Relaxed structures from a DFT study of these cases:
- an O vacancy near the interface of amorphous Al2O3 on amorphous InGa3Zn2O8
- an O vacancy with added 2 H near the interface of amorphous Al2O3 on amorphous InGa3Zn2O8

They can include metastable forms and reference structures, such as a clean host or a free molecule. Learned potentials proposed many of the starting structures, and made any amorphous part.

A periodic cell (Al52Ga30H2In10O157Zn20, charge +4), relaxed in r2SCAN:
271
Lattice="11 0 0 0 11 0 0 0 25.3497" pbc="T T T"
Ga 8.36 3.867 0.207
O 7.879 9.385 0.237
O 0.288 9.908 0.303
In 2.508 3.894 0.435
Zn 7.555 0.326 0.716
Zn 3.598 0.686 0.69
O 5.59 7.154 0.653
Ga 9.595 9.095 0.946
Ga 5.534 5.195 0.964
Ga 3.427 7.315 1.009
O 8.944 5.442 1.142
O 5.798 3.186 1.22
O 3.679 5.45 1.192
In 10.987 6.188 1.239
O 1.522 7.726 1.218
O 8.996 2.829 1.617
O 2.988 2.291 1.693
Zn 10.942 2.88 1.692
O 0.381 1.001 1.767
O 3.297 10.129 1.764
Zn 1.454 9.705 1.916
O 6.273 0.338 2.189
O 9.002 10.555 2.161
O 0.78 4.48 2.337
O 9.874 7.786 2.343
Ga 6.037 2.078 2.629
Zn 8.31 6.4 2.746
O 6.023 5.505 2.789
O 3.971 7.825 2.764
O 7.255 8.002 3.017
Ga 10.32 0.389 3.154
Zn 8.667 3.673 3.271
Ga 5.644 7.274 3.335
Ga 2.813 1.997 3.47
Ga 3.885 9.894 3.47
In 7.31 10.006 3.463
O 0.392 9.837 3.631
O 4.644 2.53 3.872
Zn 4.772 4.556 3.869
O 0.959 6.727 3.911
O 7.279 2.434 3.96
Ga 10.719 8.08 3.967
Ga 1.279 4.828 4.081
O 2.875 0.345 4.188
Zn 2.811 7.139 4.243
O 10.022 1.829 4.309
O 8.734 5.247 4.288
O 5.449 9.773 4.422
O 1.759 2.967 4.591
O 3.14 5.23 4.696
O 2.99 8.879 5.038
O 8.619 10.651 4.991
Ga 8.331 1.513 5.227
O 5.256 7.222 5.174
Zn 1.625 10.283 5.152
Ga 5.49 2.445 5.563
O 5.891 4.258 5.615
O 10.115 8.025 5.684
Zn 10.702 2.951 5.845
O 0.556 4.738 5.848
Ga 4.648 8.827 5.964
O 6.68 1.189 6.179
In 7.814 4.959 6.174
Zn 4.812 5.85 6.37
O 8.774 2.89 6.494
In 2.465 3.846 6.516
Zn 10.758 6.348 6.575
O 4.047 2.395 6.75
In 9.139 9.551 6.725
O 0.737 10.239 6.821
O 4.599 10.4 7.016
O 0.942 2.509 7.449
O 7.142 9.129 7.374
Ga 6.378 10.793 7.365
O 9.178 5.758 7.464
O 6.318 6.009 7.637
Zn 1.556 0.705 7.693
O 3.672 5.079 7.732
O 4.206 8.007 7.77
O 1.147 6.99 7.891
O 8.878 0.282 8.036
Ga 0.901 8.783 7.988
Ga 4.465 1.837 8.444
In 8.027 2.189 8.47
O 10.115 8.974 8.585
Zn 2.963 6.688 8.742
Ga 3.907 9.722 8.658
O 6.117 1.057 8.751
O 3.145 0.648 8.87
Ga 5.379 4.774 8.882
In 6.197 7.756 8.854
O 7.046 3.938 8.974
Ga 0.319 2.763 9.214
Zn 8.623 5.137 9.18
H 0.21 6.547 9.21
O 2.135 9.368 9.211
O 9.609 3.293 9.546
O 4.487 3.224 9.646
O 0.244 0.886 9.713
O 1.625 3.918 9.836
O 5.398 9.562 9.81
Ga 9.596 10.913 9.754
O 4.88 6.246 9.933
O 10.625 6.419 10.028
O 7.943 7.008 9.959
Ga 9.508 7.941 9.993
Zn 1.925 0.037 10.343
O 8.211 0.993 10.537
Zn 6.302 0.177 10.596
Ga 3.096 3.269 10.811
O 2.363 6.889 10.786
O 9.716 9.478 11.045
In 0.951 5.309 11.316
O 2.441 1.654 11.488
H 2.587 9.799 11.502
In 9.154 2.581 11.67
Ga 4.244 6.433 11.695
Zn 7.659 6.269 11.839
O 5.281 1.042 12.046
O 3.413 4.646 12.032
Ga 2.131 8.342 11.985
O 0.027 3.485 12.089
O 8.253 4.486 12.12
O 5.936 6.991 12.33
Zn 3.669 0.419 12.732
O 10.254 1.006 12.808
Ga 0.997 1.553 12.75
O 8.411 7.847 12.941
Ga 9.768 9.117 12.901
O 3.462 7.583 13.032
O 0.555 8.315 13.007
O 0.626 5.643 13.33
Ga 6.194 1.891 13.385
O 1.981 0.033 13.464
Ga 6.645 8.281 13.506
O 8.028 2.126 13.588
O 5.994 3.708 13.595
Zn 4.125 4.167 13.748
O 6.534 10.08 13.745
Al 7.843 4.102 13.814
Al 0.162 4.043 13.91
O 1.383 2.742 14.034
Al 0.689 7.07 14.316
O 9.698 10.024 14.484
Ga 9.433 0.942 14.596
O 9.522 4.007 14.598
O 7.497 5.626 14.76
Al 3.74 7.536 14.862
O 4.199 5.726 14.993
O 5.486 1.383 15.073
O 5.766 7.635 15.082
O 3.391 9.346 15.105
Al 2.012 10.477 15.137
O 2.09 6.832 15.295
Al 6.463 10.868 15.296
O 10.327 7.29 15.361
O 3.309 3.445 15.497
Al 5.88 5.804 15.6
Al 8.759 6.511 15.735
Al 1.512 2.505 15.816
O 0.838 4.297 15.819
Al 2.546 5.141 15.842
O 8.047 0.411 15.896
O 10.558 1.907 15.882
O 2.336 0.945 16.041
Al 9.963 9.002 15.994
O 0.709 9.657 16.045
O 8.278 8.234 16.104
Al 4.807 2.714 16.156
Al 9.829 3.565 16.385
O 5.853 4.136 16.442
O 5.768 9.831 16.515
Al 6.61 8.235 16.727
Al 4.102 9.396 16.737
O 9.032 5.198 16.935
O 8.148 2.887 16.971
O 4.086 7.671 16.989
O 6.724 6.385 17.164
Al 7.355 4.435 17.357
Al 8.035 1.223 17.476
O 2.628 5.309 17.593
O 4.389 1.963 17.656
O 2.971 10.211 17.695
O 1.625 2.578 17.755
Al 1.214 9.641 17.775
Al 2.768 1.046 17.92
Al 2.928 6.983 18.125
O 10.254 9.127 18.097
O 10.412 3.491 18.192
O 6.612 0.637 18.338
O 1.472 7.972 18.252
Al 1.282 4.331 18.353
O 9.436 0.823 18.487
Al 0.001 1.812 18.532
O 6.909 8.553 18.463
O 0.979 0.225 18.585
O 0.214 5.738 18.646
Al 7.321 6.848 18.919
Al 10.824 7.457 18.934
Al 9.533 5.058 18.953
O 7.581 4.803 19.082
O 9.078 6.881 19.085
Al 5.215 1.593 19.21
Al 9.533 10.256 19.349
Al 6.465 10.094 19.361
O 3.476 0.979 19.677
O 3.564 6.8 19.748
O 4.828 9.362 19.701
O 6.037 2.932 20.146
O 1.99 4.236 20.063
O 6.056 6.465 20.111
O 0.552 1.913 20.249
O 8.032 10.063 20.24
Al 1.077 0.164 20.476
Al 6.239 4.715 20.53
O 5.78 0.475 20.625
Al 4.966 7.816 20.635
O 2.219 9.762 20.615
O 9.838 4.704 20.686
O 0.248 7.507 20.684
Al 3.895 10.537 20.688
Al 3.036 5.494 20.785
O 10.537 10.306 20.771
Al 1.407 3.026 21.252
O 4.452 4.636 21.423
Al 6.644 1.823 21.491
Al 0.099 5.795 21.553
Al 1.817 8.198 21.555
O 6.319 8.587 21.656
O 1.86 6.295 21.843
O 3.676 8.15 21.908
Al 7.702 9.591 21.92
O 8.328 2.341 21.968
O 7.265 4.882 22.039
Al 8.922 4.167 22.14
O 1.094 0.416 22.273
O 2.777 2.449 22.268
O 0.53 4.022 22.386
O 4.004 10.923 22.505
Al 10.712 10.197 22.606
Al 4.212 3.4 22.683
O 9.188 9.069 22.732
O 9.872 6.047 22.791
O 7.191 0.115 22.858
O 5.699 2.454 22.859
O 0.905 8.841 23.049
Al 2.567 0.824 23.058
O 5.097 6.414 23.438
Al 8.537 1.373 23.472
Al 6.683 5.768 23.461
Al 4.294 7.945 23.519
Al 5.466 10.834 23.546
Al 9.338 7.489 23.567
O 10.035 0.487 23.887
O 9.331 3.748 23.924
Al 0.096 3.985 24.066
O 7.665 7.124 24.053
O 5.487 9.157 24.143
O 4.111 3.513 24.443
O 2.159 0.553 24.713
O 2.961 8.027 24.657
Al 5.758 2.608 24.78
O 6.694 4.574 24.826
Al 1.133 8.408 24.803
O 5.18 0.877 24.93
O 7.593 1.933 24.881
O 0.98 5.184 24.995
O 10.349 7.713 25.012
O 0.571 2.614 25.085
Al 6.676 8.21 25.081
Al 0.452 0.764 25.244

A periodic cell (Al52Ga30H2In10O157Zn20, charge +4), relaxed in r2SCAN:
271
Lattice="11 0 0 0 11 0 0 0 25.3497" pbc="T T T"
Ga 8.367 3.877 0.213
O 7.877 9.393 0.238
O 0.291 9.916 0.296
In 2.518 3.905 0.426
Zn 7.535 0.33 0.714
Zn 3.607 0.698 0.687
O 5.598 7.159 0.66
Ga 9.595 9.111 0.938
Ga 5.543 5.204 0.973
Ga 3.43 7.322 1.011
O 5.797 3.195 1.221
O 3.685 5.457 1.194
O 8.94 5.455 1.158
In 10.981 6.198 1.229
O 1.523 7.735 1.226
O 9.012 2.846 1.623
O 2.983 2.301 1.687
Zn 10.957 2.894 1.679
O 0.384 1.011 1.76
O 3.309 10.132 1.752
Zn 1.462 9.736 1.902
O 6.274 0.352 2.203
O 9.001 10.565 2.16
O 0.78 4.498 2.336
O 9.872 7.801 2.331
Ga 6.048 2.098 2.636
O 6.021 5.509 2.804
Zn 8.315 6.404 2.772
O 3.972 7.827 2.768
O 7.259 8.003 3.037
Ga 10.313 0.414 3.146
Zn 8.695 3.698 3.279
Ga 5.645 7.279 3.351
Ga 2.813 2.003 3.462
Ga 3.889 9.894 3.46
In 7.311 10.01 3.464
O 0.4 9.867 3.619
O 4.639 2.537 3.869
O 7.292 2.474 3.949
Zn 4.763 4.564 3.878
Ga 10.724 8.123 3.937
O 0.93 6.734 3.957
Ga 1.279 4.821 4.08
O 2.89 0.351 4.181
Zn 2.794 7.145 4.228
O 10.013 1.844 4.311
O 8.734 5.26 4.332
O 5.447 9.757 4.416
O 1.763 2.97 4.591
O 3.126 5.242 4.699
O 2.982 8.877 5.037
O 8.611 10.669 4.992
Zn 1.636 10.298 5.142
Ga 8.304 1.527 5.218
O 5.248 7.211 5.188
Ga 5.427 2.435 5.58
O 5.837 4.244 5.641
O 10.098 8.072 5.652
O 0.527 4.727 5.838
Zn 10.678 2.938 5.862
Ga 4.644 8.824 5.96
O 6.637 1.18 6.136
In 7.748 4.931 6.203
Zn 4.752 5.857 6.39
Zn 10.593 6.32 6.362
O 8.746 2.877 6.508
In 2.434 3.854 6.535
In 9.094 9.561 6.73
O 3.996 2.381 6.772
O 0.745 10.244 6.809
O 4.562 10.402 7.004
O 7.09 9.146 7.33
O 9.127 5.78 7.43
Ga 6.338 10.814 7.351
O 0.932 2.498 7.451
O 6.263 6.006 7.644
Zn 1.573 0.703 7.69
O 3.618 5.093 7.751
O 4.179 8.003 7.777
O 1.083 6.956 7.88
Ga 0.855 8.816 7.989
O 8.865 0.275 8.058
Ga 4.441 1.854 8.472
In 8.031 2.202 8.497
H 0.506 6.628 8.624
O 10.09 8.934 8.558
Ga 3.887 9.726 8.648
O 6.108 1.085 8.736
Zn 3.033 6.677 8.848
In 6.19 7.782 8.845
O 3.138 0.637 8.892
Ga 5.426 4.787 8.926
O 7.118 3.998 9.008
Ga 0.344 2.729 9.234
Zn 8.787 5.171 9.224
O 2.117 9.339 9.189
O 9.635 3.25 9.556
O 0.255 0.853 9.715
O 4.492 3.252 9.655
O 1.615 3.925 9.846
O 5.377 9.587 9.793
Ga 9.585 10.908 9.774
O 4.857 6.26 9.956
O 10.406 6.293 10.031
O 7.864 7.111 9.961
Ga 9.516 7.896 10.001
Zn 1.924 0.017 10.37
O 8.198 0.988 10.55
Zn 6.294 0.18 10.591
Ga 3.087 3.319 10.829
O 2.275 6.864 10.757
O 9.752 9.467 11.029
In 0.774 5.341 11.247
O 2.45 1.678 11.481
H 2.567 9.783 11.489
In 9.151 2.572 11.681
Ga 4.292 6.401 11.746
Zn 7.696 6.277 11.8
Ga 2.119 8.306 11.955
O 5.298 1.051 12.051
O 0.023 3.466 12.093
O 8.261 4.486 12.125
O 3.493 4.648 12.053
O 5.971 6.955 12.368
Zn 3.676 0.453 12.729
Ga 1.002 1.565 12.74
O 10.267 0.989 12.802
O 8.438 7.843 12.94
Ga 9.787 9.12 12.889
O 3.472 7.582 13.002
O 0.567 8.316 13.008
O 0.636 5.639 13.305
Ga 6.217 1.888 13.393
O 1.995 0.043 13.452
Ga 6.68 8.27 13.515
O 8.051 2.12 13.597
O 6.022 3.702 13.617
O 6.556 10.071 13.747
Zn 4.149 4.146 13.768
Al 7.859 4.112 13.82
Al 0.181 4.047 13.903
O 1.399 2.744 14.031
Al 0.695 7.058 14.302
O 9.71 10.02 14.479
Ga 9.449 0.935 14.594
O 9.539 4.015 14.599
O 7.511 5.628 14.773
Al 3.751 7.535 14.844
O 4.214 5.728 14.99
O 5.503 1.378 15.077
O 5.779 7.637 15.085
O 3.401 9.343 15.094
Al 2.023 10.477 15.123
O 2.103 6.83 15.275
Al 6.48 10.863 15.296
O 10.344 7.286 15.362
O 3.326 3.442 15.502
Al 5.891 5.808 15.605
Al 8.777 6.51 15.737
Al 1.526 2.504 15.812
O 0.856 4.3 15.815
Al 2.56 5.144 15.837
O 8.063 0.407 15.899
O 10.571 1.908 15.879
O 2.349 0.942 16.035
Al 9.979 9 15.987
O 0.722 9.66 16.039
O 8.292 8.232 16.104
Al 4.825 2.712 16.16
Al 9.841 3.566 16.382
O 5.862 4.139 16.451
O 5.779 9.831 16.516
Al 6.624 8.236 16.728
Al 4.112 9.394 16.727
O 9.046 5.199 16.941
O 8.159 2.888 16.969
O 4.095 7.671 16.987
O 6.734 6.388 17.17
Al 7.366 4.437 17.358
Al 8.048 1.224 17.474
O 2.639 5.313 17.589
O 4.401 1.961 17.657
O 2.986 10.21 17.69
O 1.639 2.578 17.751
Al 1.227 9.643 17.768
Al 2.78 1.045 17.916
Al 2.94 6.986 18.123
O 10.266 9.128 18.095
O 10.426 3.493 18.189
O 1.483 7.974 18.248
O 6.624 0.641 18.339
Al 1.293 4.333 18.347
O 9.449 0.825 18.486
Al 0.015 1.813 18.527
O 6.923 8.557 18.464
O 0.994 0.226 18.581
O 0.225 5.74 18.646
Al 9.544 5.061 18.95
Al 7.331 6.851 18.92
Al 10.835 7.461 18.931
O 7.591 4.805 19.084
O 9.09 6.884 19.085
Al 5.226 1.595 19.211
Al 9.544 10.257 19.346
Al 6.477 10.098 19.359
O 3.486 0.979 19.676
O 3.575 6.803 19.748
O 4.841 9.365 19.703
O 6.046 2.936 20.146
O 1.999 4.238 20.06
O 6.067 6.469 20.114
O 0.563 1.914 20.245
O 8.043 10.068 20.24
Al 1.089 0.166 20.472
Al 6.249 4.719 20.529
O 5.792 0.479 20.627
Al 4.976 7.819 20.637
O 2.23 9.764 20.614
O 9.846 4.708 20.684
O 0.258 7.511 20.681
Al 3.905 10.539 20.689
Al 3.045 5.496 20.782
O 10.548 10.308 20.767
Al 1.414 3.029 21.248
O 4.461 4.64 21.421
Al 6.653 1.829 21.491
Al 0.108 5.8 21.547
Al 1.826 8.201 21.553
O 6.327 8.592 21.659
O 1.869 6.297 21.841
O 3.684 8.154 21.909
Al 7.71 9.597 21.919
O 8.337 2.347 21.972
O 7.272 4.887 22.041
Al 8.931 4.174 22.141
O 1.102 0.42 22.271
O 2.784 2.454 22.265
O 0.536 4.025 22.382
O 4.013 10.929 22.506
Al 10.721 10.201 22.602
Al 4.22 3.403 22.679
O 9.197 9.076 22.731
O 9.881 6.053 22.787
O 7.199 0.118 22.863
O 5.707 2.459 22.86
O 0.913 8.845 23.048
Al 2.574 0.829 23.055
O 5.104 6.419 23.441
Al 8.542 1.376 23.475
Al 6.689 5.772 23.463
Al 4.298 7.947 23.521
Al 5.474 10.837 23.547
Al 9.344 7.494 23.562
O 10.044 0.494 23.884
O 9.337 3.764 23.929
Al 0.102 3.994 24.061
O 7.673 7.128 24.052
O 5.489 9.161 24.146
O 4.118 3.517 24.44
O 2.167 0.56 24.711
O 2.963 8.027 24.659
Al 5.768 2.617 24.78
O 6.7 4.58 24.83
Al 1.137 8.413 24.802
O 5.197 0.881 24.933
O 7.603 1.942 24.885
O 0.984 5.193 24.993
O 10.353 7.721 25.008
O 0.581 2.623 25.078
Al 6.679 8.212 25.081
Al 0.458 0.774 25.234

A periodic cell (Al52Ga30H2In10O157Zn20, charge +2), relaxed in r2SCAN:
271
Lattice="11 0 0 0 11 0 0 0 25.3497" pbc="T T T"
Ga 8.381 3.85 0.196
O 7.872 9.384 0.235
O 0.313 9.92 0.277
In 2.559 3.948 0.403
Zn 7.547 0.342 0.658
Zn 3.632 0.722 0.725
O 5.667 7.203 0.725
Ga 9.617 9.116 0.886
Ga 5.591 5.25 0.964
Ga 3.477 7.362 1.013
O 8.976 5.434 1.056
O 5.835 3.232 1.224
O 3.732 5.49 1.169
In 10.999 6.207 1.199
O 1.552 7.74 1.193
O 9.116 2.758 1.509
O 3.025 2.358 1.683
Zn 0.058 2.894 1.657
O 3.341 10.121 1.737
O 0.45 1.004 1.765
Zn 1.492 9.729 1.882
O 9.028 10.582 2.089
O 6.3 0.429 2.168
O 0.81 4.524 2.312
O 9.884 7.801 2.27
Zn 8.311 6.401 2.631
Ga 6.086 2.163 2.66
O 6.063 5.539 2.812
O 3.982 7.839 2.78
Ga 10.324 0.408 3.108
O 7.325 7.99 3.141
Zn 8.865 3.592 3.161
Ga 5.667 7.319 3.337
In 7.313 10.028 3.348
Ga 2.843 2.083 3.458
Ga 3.91 9.916 3.453
O 0.404 9.862 3.571
O 4.674 2.623 3.892
O 7.369 2.552 3.925
Zn 4.77 4.645 3.874
O 1.014 6.802 3.884
Ga 10.733 8.105 3.883
Ga 1.27 4.908 4.049
O 2.945 0.421 4.124
O 8.929 5.217 4.094
O 10.023 1.852 4.263
Zn 2.857 7.208 4.351
O 5.492 9.81 4.373
O 1.745 3.009 4.574
O 3.123 5.261 4.685
O 8.587 10.706 4.874
O 3.033 8.989 5.035
Zn 1.659 10.39 5.05
Ga 8.31 1.543 5.215
O 5.198 7.275 5.168
O 10.004 8.03 5.539
Ga 5.426 2.544 5.621
O 5.946 4.341 5.627
Zn 10.794 2.932 5.748
O 0.51 4.788 5.788
In 7.968 4.854 5.873
Ga 4.729 8.939 5.973
O 6.624 1.272 6.098
Zn 4.936 5.922 6.433
O 8.816 2.891 6.488
In 2.452 4.013 6.49
Zn 10.72 6.403 6.531
In 8.858 9.427 6.5
O 0.667 10.469 6.637
O 4.014 2.565 6.805
O 4.575 10.55 6.983
O 6.893 9.154 7.209
O 9.056 5.85 7.28
O 0.986 2.644 7.409
O 1.238 7.231 7.408
Ga 6.375 10.95 7.383
Zn 1.568 0.811 7.607
O 3.614 5.252 7.738
Ga 0.856 8.951 7.686
O 8.523 0.273 7.803
O 6.272 6.1 7.814
O 4.155 8.147 7.757
O 10.025 9.046 8.294
Ga 4.354 2.011 8.539
In 7.99 2.328 8.526
Zn 2.788 6.883 8.586
Ga 3.794 9.883 8.583
O 6.023 1.229 8.751
Zn 7.966 5.455 8.774
O 3.073 0.757 8.857
In 6.037 7.901 8.883
Ga 5.168 4.859 8.983
O 1.978 9.541 9.017
Ga 0.223 2.821 9.103
O 6.812 3.928 9.071
Ga 9.532 10.779 9.327
O 0.063 0.919 9.413
O 9.559 3.462 9.484
O 4.138 3.397 9.699
O 7.934 7.193 9.828
Ga 9.587 7.95 9.756
O 5.268 9.705 9.785
O 1.21 3.976 10.139
O 4.999 6.355 10.055
O 10.754 6.593 10.136
H 0.753 6.744 10.194
Zn 1.736 0.189 10.282
O 8.183 0.837 10.319
Zn 6.175 0.288 10.542
O 2.346 7.062 10.509
O 9.705 9.491 10.746
Ga 2.787 3.477 10.993
In 10.355 4.794 11.165
H 2.16 9.926 11.441
O 2.361 1.698 11.49
Ga 4.138 6.55 11.651
Ga 1.935 8.386 11.721
In 9.374 1.472 11.818
Zn 7.579 6.82 11.772
O 5.427 1.093 12.124
O 3.572 4.755 12.103
O 10.472 3.043 12.244
O 8.509 5.195 12.154
O 10.885 0.128 12.347
O 5.832 7.325 12.402
Ga 9.926 9.397 12.677
O 3.274 7.747 12.841
O 0.414 8.152 12.824
O 8.298 8.421 12.842
Ga 1.427 1.013 12.925
O 0.334 5.266 13.084
Zn 4.324 10.894 13.18
Ga 6.418 1.866 13.463
O 6.424 3.689 13.473
O 8.208 1.315 13.551
Ga 6.606 8.498 13.638
Zn 4.553 4.357 13.698
Al 7.978 4.553 13.715
O 2.522 10.753 13.722
Al 10.959 3.71 13.857
Al 0.497 6.743 13.954
O 6 10.241 14.001
O 1.073 2.325 14.093
O 9.785 10.054 14.483
O 9.323 3.764 14.621
Al 3.462 7.399 14.561
O 4.535 6.026 14.712
O 7.555 5.812 14.854
O 1.973 6.477 14.928
Ga 9.243 0.733 15.007
O 5.539 1.607 15.172
O 10.291 7.138 15.155
O 3.424 3.624 15.276
O 6.241 7.892 15.335
O 3.482 8.969 15.333
Al 2.289 10.293 15.486
Al 6.205 0.001 15.599
O 0.678 4.069 15.707
Al 10.184 8.864 15.73
Al 2.29 4.928 15.765
Al 5.92 6.146 15.79
Al 1.215 2.275 15.881
Al 8.747 6.567 15.968
O 2.338 0.957 16.077
O 10.404 1.765 16.076
O 0.768 9.548 16.129
O 7.872 0.279 16.16
Al 4.765 2.925 16.225
O 8.644 8.342 16.405
Al 9.702 3.49 16.45
O 5.807 4.368 16.528
O 5.71 9.849 16.79
Al 6.949 8.485 16.897
O 9.064 5.119 16.973
Al 4.191 9.033 17.028
O 8.032 2.837 17.068
O 4.295 7.315 17.213
O 7.019 6.503 17.254
Al 7.346 4.462 17.421
O 2.522 5.16 17.491
O 2.923 10.125 17.49
Al 7.962 1.204 17.706
O 4.356 2.05 17.682
O 1.559 2.54 17.755
Al 2.753 1.01 17.925
Al 1.191 9.527 17.925
O 10.36 3.419 18.245
Al 2.958 6.747 18.178
O 1.576 7.83 18.232
Al 1.251 4.253 18.448
O 6.546 0.613 18.497
O 10.46 9.079 18.47
O 1.038 0.211 18.597
O 9.445 0.769 18.555
Al 10.979 1.755 18.594
O 0.225 5.671 18.648
O 7.085 8.617 18.645
Al 9.56 5.016 19.024
Al 7.406 6.877 19.044
O 7.604 4.752 19.148
Al 10.895 7.387 19.067
O 9.138 6.816 19.182
Al 5.173 1.554 19.259
O 4.722 9.305 19.538
Al 9.562 10.23 19.482
O 3.459 0.887 19.643
Al 6.443 10.007 19.654
O 3.55 6.677 19.813
O 2.029 4.197 20.109
O 6.071 6.437 20.128
O 6.044 2.861 20.189
O 0.585 1.894 20.275
O 8.08 10.283 20.371
Al 1.104 0.147 20.52
Al 6.245 4.666 20.551
Al 4.956 7.799 20.574
O 2.18 9.71 20.586
O 5.671 0.412 20.721
O 9.92 4.657 20.735
Al 3.875 10.432 20.702
O 0.32 7.418 20.777
Al 3.054 5.444 20.924
O 10.557 10.369 20.883
Al 1.452 2.977 21.292
O 4.504 4.577 21.436
O 6.351 8.767 21.374
Al 6.667 1.726 21.533
Al 0.192 5.758 21.638
Al 1.832 8.131 21.582
O 8.345 2.336 21.926
O 3.712 8.213 21.86
O 7.294 4.872 22.043
O 1.95 6.228 22.032
Al 7.729 9.636 21.977
Al 8.937 4.148 22.123
O 1.143 0.433 22.315
O 2.842 2.412 22.271
O 0.609 3.979 22.421
O 3.988 10.873 22.537
Al 4.266 3.363 22.689
Al 10.745 10.211 22.66
O 9.209 9.055 22.769
O 7.195 0.156 22.884
O 5.737 2.424 22.885
O 9.915 5.947 22.877
Al 2.611 0.812 23.099
O 0.946 8.853 23.064
Al 6.677 5.77 23.443
O 5.122 6.431 23.398
Al 8.646 1.54 23.504
Al 4.313 7.937 23.473
Al 5.475 10.84 23.544
Al 9.37 7.449 23.556
O 10.066 0.523 23.918
O 9.36 3.574 23.885
O 7.681 7.129 24.004
Al 0.114 3.975 24.068
O 5.534 9.145 24.075
O 4.147 3.507 24.442
O 3.012 8.052 24.65
O 2.201 0.554 24.75
Al 5.781 2.61 24.794
O 6.727 4.59 24.815
Al 1.18 8.414 24.797
O 5.204 0.872 24.945
O 7.59 1.967 24.883
O 0.992 5.186 24.985
O 10.381 7.723 24.986
Al 6.687 8.201 25.045
O 0.644 2.62 25.073
Al 0.493 0.777 25.246
